Relaxed point defects in CaCO3 (R-3c)

Each is one defect in a periodic cell, named by the atoms that it adds and removes. Nearby atoms may have rearranged, and its site needn't be the most stable one. Unless it was free, the lattice is the bulk crystal's, which may come from another functional.

One interstitial H atom (C12Ca12HO36, charge +1), loosely relaxed in r2SCAN:
61
Lattice="-2.5014 -7.2208 5.6566 -7.5041 1.4442 5.6566 -7.5041 -1.4442 -5.6566" pbc="T T T"
Ca -7.516 -1.464 -5.621
O -9.358 -1.148 -4.194
H -6.261 -0.738 -2.757
O -6.293 -1.371 -1.8
C -7.614 -1.408 -1.504
O -10.617 -4.686 -1.368
C -12.512 -1.462 -1.384
O -11.221 -1.46 -1.371
O -8.722 -5.875 -1.27
C -10.011 -5.823 -1.331
O -8.163 -2.525 -1.311
Ca -7.505 -4.353 0.028
Ca -10.028 0 0.023
O -6.3 -2.808 1.313
C -12.493 -7.245 1.436
O -6.85 -6.156 1.374
O -11.834 -6.136 1.404
O -4.406 -4 1.414
O -11.263 -3.052 1.388
C -9.977 -2.925 1.422
C -5.011 -2.862 1.375
O -4.33 -1.765 1.384
O -6.876 0.312 1.376
C -7.438 -7.266 1.54
O -14.335 -4.008 1.456
O -9.243 -3.983 1.462
C -14.974 -2.888 1.477
O -14.325 -1.77 1.457
O -9.438 -1.758 1.45
O -11.844 0.274 1.497
O -8.746 -7.286 1.813
Ca -4.968 -5.78 2.837
Ca -12.39 -1.638 2.799
Ca -7.529 -1.448 2.833
Ca -15.01 -5.791 2.863
Ca -10.122 -5.588 2.865
Ca -2.551 -1.469 2.859
O -10.719 -7.515 4.175
O -5.678 -7.548 4.231
O -13.114 -5.462 4.249
C -7.555 -4.364 4.231
O -6.265 -4.377 4.195
O -13.259 -3.232 4.238
O -8.186 -3.239 4.249
O -5.651 -1.136 4.228
O -15.656 -7.562 4.303
O -8.214 -5.476 4.251
O -3.187 -5.476 4.311
C -12.548 -4.308 4.277
O -11.261 -4.212 4.315
O -10.683 -1.115 4.287
C -10.033 0 4.263
O -8.741 -0.007 4.273
Ca -5.051 -2.956 5.621
Ca -7.488 -7.207 5.681
Ca -9.972 -2.848 5.741
O -11.308 -5.787 7.071
C -10.017 -5.787 7.075
O -6.282 -5.781 7.095
O -9.373 -4.67 7.119
O -8.76 -1.44 7.175

One interstitial H atom (C12Ca12HO36, charge -1), loosely relaxed in r2SCAN:
61
Lattice="-2.5014 -7.2208 5.6566 -7.5041 1.4442 5.6566 -7.5041 -1.4442 -5.6566" pbc="T T T"
O -11.278 -0.938 -1.631
O -6.288 -1.501 -1.46
O -8.291 -2.508 -1.385
C -7.579 -1.434 -1.44
O -8.649 -5.983 -1.321
C -9.936 -5.881 -1.323
O -10.5 -4.725 -1.239
C -12.493 -1.475 -1.186
H -12.488 -1.476 -0.077
Ca -7.554 -4.31 -0.026
Ca -9.971 -0.016 0.007
Ca -12.537 -4.347 0.051
O -4.371 -1.765 1.201
C -5.012 -2.876 1.335
C -7.527 -7.192 1.428
O -11.825 -6.155 1.423
O -6.894 -6.068 1.435
O -4.347 -3.983 1.419
O -6.299 -2.884 1.395
O -1.92 0.272 1.421
O -8.818 -7.214 1.46
O -9.27 -3.957 1.517
O -11.218 -2.876 1.458
C -9.921 -2.842 1.51
O -14.366 -1.862 1.469
O -9.295 -1.72 1.545
O -14.451 -4.094 1.562
C -15.063 -2.957 1.563
Ca -4.984 -5.754 2.819
Ca -10.034 -5.715 2.839
Ca -12.505 -1.439 2.816
Ca -7.221 -1.244 2.937
Ca -14.957 -6.127 2.969
Ca -2.826 -1.379 2.958
O -5.131 -1.357 4.03
O -6.065 0.752 4.035
O -5.687 -7.584 4.136
O -10.655 -7.501 4.197
O -8.186 -5.321 4.224
O -6.184 -4.327 4.212
C -7.471 -4.242 4.238
C -10.055 -0.043 4.234
O -3.161 -5.505 4.273
O -13.112 -5.381 4.316
C -12.487 -4.259 4.299
O -11.192 -4.241 4.278
O -13.141 -3.146 4.299
O -8.036 -3.086 4.298
O -10.715 -1.148 4.255
O -8.773 -0.06 4.316
Ca -7.535 -7.19 5.526
Ca -9.927 -2.832 5.712
Ca -7.523 1.381 5.696
O -9.414 -6.887 6.859
O -6.288 -5.729 6.858
O -14.377 -6.861 7.048
C -10.008 -5.752 7.003
C -5.009 -5.806 7.008
O -11.299 -5.718 7.051
O -9.328 -4.662 7.091
O -8.845 -1.44 7.279

One interstitial H atom (C12Ca12HO36, atomic moments summing to 0.6 μB), loosely relaxed in r2SCAN:
61
Lattice="-2.5014 -7.2208 5.6566 -7.5041 1.4442 5.6566 -7.5041 -1.4442 -5.6566" pbc="T T T"
Ca -9.951 -2.861 -2.785
H -6.308 -0.872 -2.657
O -6.183 -1.343 -1.772
C -10.013 -5.8 -1.379
O -10.621 -4.662 -1.391
O -8.137 -2.574 -1.383
O -11.228 -1.45 -1.392
C -12.517 -1.445 -1.395
O -8.723 -5.848 -1.347
C -7.539 -1.408 -1.163
Ca -10.02 -8.661 0.012
Ca -7.541 -4.309 0.018
Ca -5.08 -0.067 0.002
Ca -9.988 -0.018 0.011
O -11.918 -6.116 1.392
O -6.871 -6.127 1.376
O -14.334 -4.009 1.442
O -11.295 -3.014 1.369
C -14.969 -2.884 1.429
C -10.008 -2.936 1.44
O -6.271 -2.893 1.438
C -4.98 -2.898 1.445
O -14.308 -1.776 1.388
O -4.326 -1.785 1.428
O -1.879 0.316 1.376
C -7.484 -7.245 1.462
O -9.307 -4.014 1.493
O -4.344 -4.021 1.456
O -9.438 -1.781 1.488
O -11.846 0.305 1.465
O -6.834 0.355 1.503
O -8.79 -7.269 1.584
Ca -14.995 -5.79 2.837
Ca -5.012 -5.801 2.833
Ca -12.418 -1.594 2.793
Ca -7.529 -1.456 2.835
Ca -10.124 -5.732 2.867
O -10.703 -7.499 4.233
C -7.545 -4.366 4.248
O -6.255 -4.383 4.219
O -5.665 -1.114 4.232
O -15.654 -7.541 4.291
O -5.672 -7.544 4.271
O -8.207 -5.474 4.253
O -3.192 -5.452 4.273
O -13.12 -5.447 4.253
C -12.529 -4.303 4.271
O -11.239 -4.231 4.268
O -13.223 -3.217 4.268
O -8.165 -3.233 4.274
O -10.678 -1.113 4.29
C -10.03 0.005 4.273
O -8.738 0 4.26
Ca -5.037 -2.927 5.601
Ca -9.984 -2.864 5.72
O -6.336 -5.817 7.046
C -5.044 -5.8 7.042
O -11.293 -5.785 7.091
C -10.002 -5.763 7.121
O -9.377 -4.634 7.12
O -8.754 -1.427 7.107
